Relaxed crystal structures

Ba2P2S6 (P21/c), relaxed in HSEsol:
{"group": "P2_1/c", "cell": {"a": 6.686, "b": 7.68, "c": 11.805, "beta": 123.29}, "sites": [["Ba", "4e", 0.2045, 0.0989, 0.247], ["P", "4e", 0.1116, 0.6108, 0.0621], ["S", "4e", 0.1253, 0.2087, 0.958], ["S", "4e", 0.2857, 0.6937, 0.9768], ["S", "4e", 0.3198, 0.5199, 0.2523]]}

Zn2P2S6 (C2/m), relaxed in HSEsol:
{"group": "C2/m", "cell": {"a": 5.914, "b": 10.246, "c": 6.957, "beta": 106.32}, "sites": [["Zn", "4g", 0, 0.333, 0], ["P", "4i", 0.0544, 0, 0.1627], ["S", "4i", 0.7481, 0, 0.2379], ["S", "8j", 0.2446, 0.1655, 0.2378]]}

LaBS3 (Pna21), relaxed in HSEsol:
{"group": "Pna2_1", "cell": {"a": 7.669, "b": 5.971, "c": 8.924}, "sites": [["La", "4a", 0.1136, 0.0726, 0], ["B", "4a", 0.148, 0.5936, 0.1717], ["S", "4a", 0.0036, 0.588, 0.0132], ["S", "4a", 0.2979, 0.3638, 0.2045], ["S", "4a", 0.1738, 0.8368, 0.2913]]}

YBS3 (Pna21), relaxed in HSEsol:
{"group": "Pna2_1", "cell": {"a": 7.078, "b": 6.091, "c": 8.587}, "sites": [["Y", "4a", 0.1214, 0.0525, 0], ["B", "4a", 0.1419, 0.603, 0.1667], ["S", "4a", -0.0107, 0.629, 0.0012], ["S", "4a", 0.2928, 0.3646, 0.1954], ["S", "4a", 0.1766, 0.8293, 0.3016]]}

YScS3 (Pnma), relaxed in HSEsol:
{"group": "Pnma", "cell": {"a": 6.955, "b": 9.399, "c": 6.302}, "sites": [["Y", "4c", 0.1018, 0.25, 0.9594], ["Sc", "4b", 0, 0, 0.5], ["S", "4c", 0.4527, 0.25, 0.1433], ["S", "8d", 0.3161, 0.0702, 0.6745]]}

GaBS3 (Cc), relaxed in HSEsol:
{"group": "Cc", "cell": {"a": 10.358, "b": 5.906, "c": 6.422, "beta": 120.35}, "sites": [["B", "4a", 0, 0.4211, 0], ["Ga", "4a", 0.1634, 0.9339, -0.0218], ["S", "4a", 0.1166, 0.444, 0.3644], ["S", "4a", 0.3241, 0.8943, 0.3884], ["S", "4a", 0.4584, 0.3797, 0.4071]]}

GaBS3 (P61), relaxed in HSEsol:
{"group": "P6_1", "cell": {"a": 6.042, "c": 16.099}, "sites": [["B", "6a", 0.319, 0.0406, 0], ["Ga", "6a", -0.0111, 0.3544, -0.0275], ["S", "6a", 0.2616, 0.012, 0.1203], ["S", "6a", 0.0147, 0.3662, 0.1247], ["S", "6a", 0.6142, 0.5995, 0.1498]]}

Ga2S3 (P6122), relaxed in HSEsol:
{"group": "P6_122", "cell": {"a": 6.359, "c": 18.197}, "sites": [["Ga", "12c", 0.0084, 0.3151, 0.0262], ["S", "6a", 0.6507, 0, 0], ["S", "12c", 0.038, 0.3483, 0.1546]]}

AlBS3 (P61), relaxed in HSEsol:
{"group": "P6_1", "cell": {"a": 6.082, "c": 15.777}, "sites": [["B", "6a", 0.323, 0.0348, 0], ["Al", "6a", -0.0034, 0.3513, -0.0299], ["S", "6a", 0.2727, 0.0162, 0.1221], ["S", "6a", 0.026, 0.3664, 0.1212], ["S", "6a", 0.6225, 0.6066, 0.1519]]}

AlBS3 (C2/c), relaxed in HSEsol:
{"group": "C2/c", "cell": {"a": 10.858, "b": 10.031, "c": 5.682, "beta": 102.03}, "sites": [["Al", "4e", 0, 0.8975, 0.25], ["Al", "4e", 0, 0.2843, 0.25], ["B", "8f", 0.306, 0.0825, 0.2027], ["S", "8f", 0.1194, 0.0892, 0.1436], ["S", "8f", 0.3692, 0.2392, 0.3758], ["S", "8f", 0.3582, 0.0696, 0.899]]}

InAlS3 (P61), relaxed in HSEsol:
{"group": "P6_1", "cell": {"a": 6.7, "c": 17.817}, "sites": [["Al", "6a", 0.3335, 0.0165, 0], ["In", "6a", -0.0006, 0.3321, -0.0281], ["S", "6a", 0.2927, 0.0011, 0.1271], ["S", "6a", 0.0296, 0.3717, 0.1199], ["S", "6a", 0.6725, 0.636, 0.1561]]}

AlBS3 (Cc), relaxed in HSEsol:
{"group": "Cc", "cell": {"a": 10.492, "b": 6.059, "c": 6.269, "beta": 123.31}, "sites": [["B", "4a", 0, 0.4298, 0], ["Al", "4a", 0.145, 0.9266, -0.0943], ["S", "4a", 0.121, 0.4587, 0.3736], ["S", "4a", 0.3193, 0.8978, 0.3579], ["S", "4a", 0.4719, 0.3831, 0.452]]}

AlBS3 (P-1), relaxed in HSEsol:
{"group": "P-1", "cell": {"a": 5.912, "b": 5.765, "c": 7.195, "alpha": 86.5, "beta": 111.69, "gamma": 119.62}, "sites": [["B", "2i", 0.3664, 0.5691, 0.765], ["Al", "2i", 0.1114, -0.0514, 0.8379], ["S", "2i", 0.6897, 0.9048, 0.814], ["S", "2i", 0.0612, 0.5478, 0.7752], ["S", "2i", 0.3588, 0.2724, 0.6903]]}
